Relaxed structures: Fm-3m Ag(111) on Fd-3m YIr2(111)

13 cells of Ag(111) on 4 of YIr2(111), with [4-1-3] along [10-1]; the film is strained by +2.1% and +2.1% in the plane and −1.5% along its normal. The learned potential PET-MAD placed the film on the substrate, for up to three pairs of terminations. DFT then relaxed up to 6 Å on each side of the interface, with the rest of the substrate held and the rest of the film rigid, and the same atoms of each slab alone.

The interface (Ag65Ir48Y24), relaxed in r2SCAN+rVV10:
137
Lattice="10.6258 0 0 -5.3129 9.2022 0 0 0 38.4" pbc="T T F"
Y 0.009 3.064 7.388
Y 5.321 3.064 7.388
Y -2.648 7.666 7.388
Y 2.665 7.666 7.388
Ir 1.307 0.744 8.801
Ir 4.02 0.748 8.805
Ir 6.62 0.744 8.801
Ir 9.333 0.748 8.805
Ir 2.662 3.098 8.8
Ir 7.975 3.098 8.8
Ir -1.35 5.345 8.801
Ir 1.363 5.349 8.805
Ir 3.963 5.345 8.801
Ir 6.676 5.349 8.805
Ir 0.005 7.699 8.8
Ir 5.318 7.699 8.8
Y 0.004 3.067 10.529
Y 5.317 3.067 10.529
Y -2.653 7.668 10.529
Y 2.66 7.668 10.529
Ir 2.66 1.532 10.921
Ir 7.973 1.532 10.921
Ir 0.004 6.133 10.921
Ir 5.317 6.133 10.921
Y 0.001 -0.001 11.517
Y 5.314 -0.001 11.517
Y -2.655 4.6 11.517
Y 2.658 4.6 11.517
Ir 2.657 0 13.119
Ir 7.969 0 13.119
Ir -1.328 2.301 13.119
Ir 1.328 2.301 13.119
Ir 3.985 2.301 13.119
Ir 6.641 2.301 13.119
Ir 0 4.601 13.119
Ir 5.313 4.601 13.119
Ir -3.985 6.902 13.119
Ir -1.328 6.902 13.119
Ir 1.328 6.902 13.119
Ir 3.985 6.902 13.119
Y 5.296 0.014 14.804
Y -2.653 4.612 14.807
Y 2.651 4.606 14.781
Y 5.304 9.195 14.804
Ir 0.012 3.046 15.267
Ir 5.32 3.095 15.267
Ir -2.657 7.677 15.278
Ir 2.624 7.675 15.269
Y 7.97 1.538 15.839
Y 2.654 1.523 15.877
Y -0.007 6.14 15.871
Y 5.321 6.14 15.875
Ir -1.31 3.803 17.428
Ir 1.325 3.801 17.429
Ir 3.993 3.864 17.403
Ir 2.633 6.147 17.431
Ir 1.289 8.468 17.449
Ir -0.015 1.51 17.478
Ir 5.347 1.598 17.459
Ir 6.665 3.829 17.488
Ir -2.58 6.171 17.508
Ir -4.018 8.375 17.466
Ir 3.92 8.42 17.456
Ir -1.38 8.458 17.504
Y 7.968 1.533 19.111
Y 2.496 1.612 19.181
Y 5.312 5.965 19.181
Y 0.147 6.22 19.176
Ir 2.641 4.602 19.516
Ir 5.138 0.18 19.561
Ir -2.49 4.655 19.56
Ir 5.23 9.028 19.558
Ag -2.651 7.661 20.42
Ag 6.305 1.914 21.657
Ag -1.513 2.823 21.657
Ag 1.305 3.596 21.68
Ag 4.201 3.951 21.678
Ag 2.459 6.28 21.677
Ag 3.182 9.127 21.671
Ag 0.742 0.831 21.848
Ag 3.619 1.025 21.818
Ag -0.941 5.587 21.811
Ag 5.282 7.243 21.812
Ag 0.358 8.165 21.835
Ag 6.879 4.84 21.856
Ag 6.769 0.354 24.039
Ag 9.607 1.111 24.043
Ag 7.532 3.18 24.043
Ag 2.655 4.611 24.036
Ag 1.926 1.844 24.067
Ag 4.734 2.477 24.055
Ag -0.236 3.889 24.052
Ag 5.422 5.369 24.072
Ag -2.346 6.042 24.1
Ag 0.626 6.637 24.064
Ag 3.468 7.481 24.051
Ag -4.23 8.232 24.096
Ag -1.391 8.765 24.093
Ag 2.26 0.136 26.366
Ag 5.121 0.844 26.366
Ag 7.982 1.551 26.366
Ag 0.217 2.259 26.366
Ag 3.077 2.967 26.366
Ag 5.938 3.675 26.366
Ag -1.827 4.383 26.366
Ag 1.034 5.091 26.366
Ag 3.895 5.799 26.366
Ag 6.756 6.506 26.366
Ag -1.009 7.214 26.366
Ag 1.851 7.922 26.366
Ag 4.712 8.63 26.366
Ag 0.63 0.606 28.686
Ag 3.491 1.314 28.686
Ag 6.352 2.022 28.686
Ag -1.413 2.729 28.686
Ag 1.448 3.437 28.686
Ag 4.309 4.145 28.686
Ag 7.169 4.853 28.686
Ag -0.596 5.561 28.686
Ag 2.265 6.269 28.686
Ag 5.126 6.977 28.686
Ag -2.639 7.684 28.686
Ag 0.222 8.392 28.686
Ag 3.083 9.1 28.686
Ag 6.757 0.372 31.006
Ag 9.618 1.08 31.006
Ag 1.853 1.788 31.006
Ag 4.714 2.496 31.006
Ag 7.575 3.204 31.006
Ag -0.19 3.911 31.006
Ag 2.671 4.619 31.006
Ag 5.531 5.327 31.006
Ag -2.234 6.035 31.006
Ag 0.627 6.743 31.006
Ag 3.488 7.451 31.006
Ag -4.277 8.159 31.006
Ag -1.416 8.866 31.006

The strained slab of Fm-3m Ag(111) alone (Ag65), relaxed in r2SCAN+rVV10:
65
Lattice="10.6258 0 0 -5.3129 9.2022 0 0 0 22.4" pbc="T T F"
Ag 0.606 0.608 6.604
Ag 3.466 1.315 6.604
Ag 6.327 2.022 6.604
Ag -1.438 2.731 6.604
Ag 1.422 3.439 6.604
Ag 4.282 4.147 6.604
Ag 7.142 4.853 6.605
Ag -0.621 5.562 6.604
Ag 2.24 6.271 6.604
Ag 5.1 6.978 6.604
Ag -2.665 7.685 6.604
Ag 0.196 8.394 6.604
Ag 3.057 9.102 6.604
Ag 6.733 0.365 8.893
Ag 9.593 1.072 8.893
Ag 1.829 1.781 8.893
Ag 4.689 2.489 8.893
Ag 7.551 3.197 8.893
Ag -0.214 3.904 8.893
Ag 2.645 4.612 8.893
Ag 5.506 5.32 8.893
Ag -2.258 6.028 8.893
Ag 0.602 6.736 8.893
Ag 3.463 7.444 8.893
Ag -4.302 8.151 8.893
Ag -1.441 8.859 8.893
Ag 2.241 0.131 11.191
Ag 5.102 0.839 11.191
Ag 7.963 1.547 11.191
Ag 0.198 2.254 11.191
Ag 3.059 2.962 11.191
Ag 5.919 3.67 11.191
Ag -1.846 4.378 11.191
Ag 1.015 5.086 11.191
Ag 3.876 5.794 11.191
Ag 6.737 6.502 11.191
Ag -1.028 7.209 11.191
Ag 1.833 7.917 11.191
Ag 4.693 8.625 11.191
Ag 0.612 0.601 13.51
Ag 3.472 1.309 13.51
Ag 6.333 2.017 13.51
Ag -1.432 2.724 13.51
Ag 1.429 3.432 13.51
Ag 4.29 4.14 13.51
Ag 7.151 4.848 13.51
Ag -0.614 5.556 13.51
Ag 2.246 6.264 13.51
Ag 5.107 6.972 13.51
Ag -2.658 7.68 13.51
Ag 0.203 8.387 13.51
Ag 3.064 9.095 13.51
Ag 6.739 0.367 15.83
Ag 9.599 1.075 15.83
Ag 1.834 1.783 15.83
Ag 4.695 2.491 15.83
Ag 7.556 3.199 15.83
Ag -0.209 3.906 15.83
Ag 2.652 4.614 15.83
Ag 5.513 5.322 15.83
Ag -2.253 6.03 15.83
Ag 0.608 6.738 15.83
Ag 3.469 7.446 15.83
Ag -4.296 8.154 15.83
Ag -1.435 8.861 15.83

The interface (Ag65Ir48Y24), relaxed in r2SCAN+rVV10:
137
Lattice="10.6258 0 0 -5.3129 9.2022 0 0 0 35.84" pbc="T T F"
Ir 2.66 3.083 6.648
Ir 7.973 3.083 6.648
Ir 0.004 7.684 6.648
Ir 5.317 7.684 6.648
Ir 1.322 0.755 6.654
Ir 4.009 0.752 6.652
Ir 6.635 0.755 6.654
Ir 9.322 0.752 6.652
Ir -1.334 5.357 6.654
Ir 1.353 5.353 6.652
Ir 3.978 5.357 6.654
Ir 6.665 5.353 6.652
Y 0.005 3.065 7.918
Y 5.318 3.065 7.918
Y -2.651 7.666 7.918
Y 2.662 7.666 7.918
Ir 2.662 1.535 8.768
Ir 7.975 1.535 8.768
Ir 0.005 6.136 8.768
Ir 5.318 6.136 8.768
Y -2.653 4.599 9.232
Y 2.66 4.599 9.232
Y -5.309 9.2 9.232
Y 0.004 9.2 9.232
Ir -1.306 2.31 10.866
Ir 1.316 2.305 10.871
Ir 4.007 2.31 10.866
Ir 6.629 2.305 10.871
Ir 0.004 4.584 10.868
Ir 5.317 4.584 10.868
Ir -3.962 6.911 10.866
Ir -1.341 6.906 10.871
Ir 1.351 6.911 10.866
Ir 3.972 6.906 10.871
Ir -2.652 9.185 10.868
Ir 2.661 9.185 10.868
Y 0 0 12.512
Y 5.313 0 12.512
Y -2.656 4.601 12.512
Y 2.657 4.601 12.512
Ir -0.013 3.059 13.097
Ir 5.31 3.071 13.097
Ir -2.666 7.686 13.099
Ir 2.664 7.667 13.099
Y 2.664 1.535 13.505
Y 7.969 1.533 13.504
Y 0.001 6.132 13.53
Y 5.316 6.13 13.502
Ir -0.001 1.514 15.239
Ir 5.328 1.509 15.249
Ir 1.333 3.841 15.229
Ir 3.969 3.835 15.248
Ir 6.663 3.851 15.238
Ir -2.645 6.126 15.222
Ir 1.326 8.428 15.234
Ir 4.008 8.434 15.236
Ir -3.987 8.453 15.242
Ir -1.338 3.84 15.265
Ir 2.655 6.112 15.258
Ir -1.306 8.436 15.267
Y 2.658 1.532 16.718
Y 7.982 1.526 16.718
Y 5.317 6.143 16.711
Y 0 6.135 16.793
Ir -2.648 4.666 17.45
Ir 10.623 0.002 17.473
Ir 2.608 4.58 17.451
Ir 0.052 9.174 17.455
Y -0.018 3.004 17.844
Y 5.326 3.07 17.751
Y -2.7 7.722 17.846
Y 2.726 7.677 17.848
Ag 6.839 0.934 19.649
Ag 2.694 2.812 19.645
Ag 6.394 5.464 19.632
Ag 9.466 1.031 19.849
Ag 0.932 4.887 19.825
Ag -1.551 5.956 19.83
Ag 0.62 7.572 19.834
Ag 1.464 0.49 19.86
Ag 4.157 0.459 19.886
Ag 8.141 3.376 19.88
Ag 3.634 5.367 19.888
Ag 4.999 7.691 19.863
Ag 5.308 3.073 20.567
Ag 0.718 2.77 21.909
Ag -3.287 7.196 21.908
Ag 2.55 8.46 21.928
Ag 10.62 0.004 22.309
Ag 2.829 0.796 22.295
Ag 5.754 1.184 22.35
Ag 8.525 2.081 22.292
Ag -1.119 4.879 22.282
Ag 1.638 5.822 22.278
Ag 4.562 6.361 22.296
Ag -0.552 7.73 22.279
Ag 3.446 3.631 22.35
Ag 6.711 4.407 22.353
Ag 8.987 0.479 24.583
Ag 1.222 1.187 24.583
Ag 4.083 1.894 24.583
Ag 6.944 2.602 24.583
Ag -0.822 3.31 24.583
Ag 2.039 4.018 24.583
Ag 4.9 4.726 24.583
Ag -2.865 5.434 24.583
Ag -0.004 6.142 24.583
Ag 2.857 6.849 24.583
Ag 5.717 7.557 24.583
Ag -2.048 8.265 24.583
Ag 0.813 8.973 24.583
Ag 4.497 0.241 26.902
Ag 7.357 0.949 26.902
Ag -0.408 1.657 26.902
Ag 2.453 2.365 26.902
Ag 5.314 3.072 26.902
Ag 8.175 3.78 26.902
Ag 0.41 4.488 26.902
Ag 3.271 5.196 26.902
Ag 6.131 5.904 26.902
Ag -1.634 6.612 26.902
Ag 1.227 7.32 26.902
Ag 4.088 8.027 26.902
Ag -3.677 8.735 26.902
Ag -0.002 0.007 29.222
Ag 2.858 0.715 29.222
Ag 5.719 1.423 29.222
Ag 8.58 2.131 29.222
Ag 0.815 2.839 29.222
Ag 3.676 3.546 29.222
Ag 6.537 4.254 29.222
Ag -1.228 4.962 29.222
Ag 1.632 5.67 29.222
Ag 4.493 6.378 29.222
Ag -3.272 7.086 29.222
Ag -0.411 7.794 29.222
Ag 2.45 8.502 29.222

The interface (Ag65Ir48Y24), relaxed in r2SCAN+rVV10:
137
Lattice="10.6258 0 0 -5.3129 9.2022 0 0 0 38.4" pbc="T T F"
Ir -2.643 4.596 7.408
Ir 2.67 4.596 7.408
Ir -5.3 9.197 7.408
Ir 0.013 9.197 7.408
Y 0.004 3.06 7.82
Y 5.317 3.06 7.82
Y -2.652 7.661 7.82
Y 2.66 7.661 7.82
Ir 1.341 0.761 9.475
Ir 3.983 0.769 9.467
Ir 6.653 0.761 9.475
Ir 9.296 0.769 9.467
Ir 2.653 3.05 9.457
Ir 7.966 3.05 9.457
Ir -1.316 5.363 9.475
Ir 1.326 5.37 9.467
Ir 3.997 5.363 9.475
Ir 6.639 5.37 9.467
Ir -0.003 7.651 9.457
Ir 5.31 7.651 9.457
Y 0 3.063 11.102
Y 5.313 3.063 11.102
Y -2.656 7.664 11.102
Y 2.657 7.664 11.102
Ir 2.659 1.529 11.654
Ir 7.972 1.529 11.654
Ir 0.002 6.13 11.654
Ir 5.315 6.13 11.654
Y 2.656 4.596 12.152
Y 7.969 4.596 12.152
Y 0 9.197 12.152
Y 5.313 9.197 12.152
Ir 2.657 0 13.822
Ir 7.969 0 13.822
Ir -1.328 2.301 13.822
Ir 1.328 2.301 13.822
Ir 3.985 2.301 13.822
Ir 6.641 2.301 13.822
Ir 0 4.601 13.822
Ir 5.313 4.601 13.822
Ir -3.985 6.902 13.822
Ir -1.328 6.902 13.822
Ir 1.328 6.902 13.822
Ir 3.985 6.902 13.822
Y 5.305 0.01 15.418
Y 10.615 0.007 15.415
Y 2.645 4.6 15.409
Y 7.963 4.601 15.412
Ir -0.018 3.07 16.009
Ir 5.324 3.083 16.008
Ir -2.666 7.654 16.006
Ir 2.654 7.673 16.01
Y 2.654 1.534 16.417
Y 0.002 6.143 16.432
Y 5.303 6.139 16.43
Y 7.964 1.524 16.463
Ir -0.015 1.516 18.115
Ir 5.313 1.532 18.104
Ir 1.322 3.847 18.114
Ir 3.95 3.843 18.09
Ir -1.361 3.852 18.113
Ir 6.645 3.851 18.136
Ir -2.667 6.122 18.122
Ir 2.635 6.104 18.11
Ir -4.02 8.445 18.094
Ir -1.336 8.46 18.101
Ir 1.297 8.467 18.111
Ir 3.993 8.456 18.145
Y 2.623 1.54 19.51
Y 5.343 6.091 19.55
Y 8.012 1.661 19.628
Y -0.09 6.111 19.55
Ag 2.596 7.624 20.448
Ag 5.299 0.071 20.599
Ag 2.564 4.645 20.686
Ag 5.266 9.082 20.762
Ag -1.328 3.98 21.442
Ag -2.74 6.396 21.443
Ag 6.515 3.909 21.473
Ag 0.893 2.413 21.787
Ag 4.161 2.574 21.841
Ag -2.552 9.091 21.922
Ag 7.686 0.494 22.166
Ag 4.382 6.456 22.154
Ag 0.5 6.908 22.161
Ag -1.124 2.266 23.801
Ag 6.678 2.206 23.923
Ag 4.913 4.368 23.94
Ag 7.84 4.721 23.93
Ag -0.033 4.893 23.873
Ag 6.261 6.998 23.931
Ag 1.213 0.617 24.026
Ag 2.269 3.281 23.989
Ag 2.534 6.073 24.01
Ag -1.626 7.391 23.959
Ag 3.975 8.636 23.992
Ag 4.101 1.081 24.085
Ag 0.975 8.521 24.173
Ag 7.44 0.25 26.33
Ag -0.324 0.958 26.33
Ag 2.536 1.666 26.33
Ag 5.397 2.374 26.33
Ag 8.258 3.081 26.33
Ag 0.493 3.789 26.33
Ag 3.354 4.497 26.33
Ag 6.214 5.205 26.33
Ag -1.551 5.913 26.33
Ag 1.31 6.621 26.33
Ag 4.171 7.329 26.33
Ag -3.594 8.037 26.33
Ag -0.733 8.744 26.33
Ag 2.95 0.012 28.65
Ag 5.811 0.72 28.65
Ag 8.672 1.428 28.65
Ag 0.907 2.136 28.65
Ag 3.768 2.844 28.65
Ag 6.628 3.552 28.65
Ag -1.137 4.259 28.65
Ag 1.724 4.967 28.65
Ag 4.585 5.675 28.65
Ag -3.18 6.383 28.65
Ag -0.319 7.091 28.65
Ag 2.541 7.799 28.65
Ag 5.402 8.507 28.65
Ag 1.312 0.486 30.97
Ag 4.173 1.194 30.97
Ag 7.034 1.902 30.97
Ag -0.731 2.61 30.97
Ag 2.129 3.318 30.97
Ag 4.99 4.026 30.97
Ag 7.851 4.734 30.97
Ag 0.086 5.441 30.97
Ag 2.947 6.149 30.97
Ag 5.808 6.857 30.97
Ag -1.958 7.565 30.97
Ag 0.903 8.273 30.97
Ag 3.764 8.981 30.97
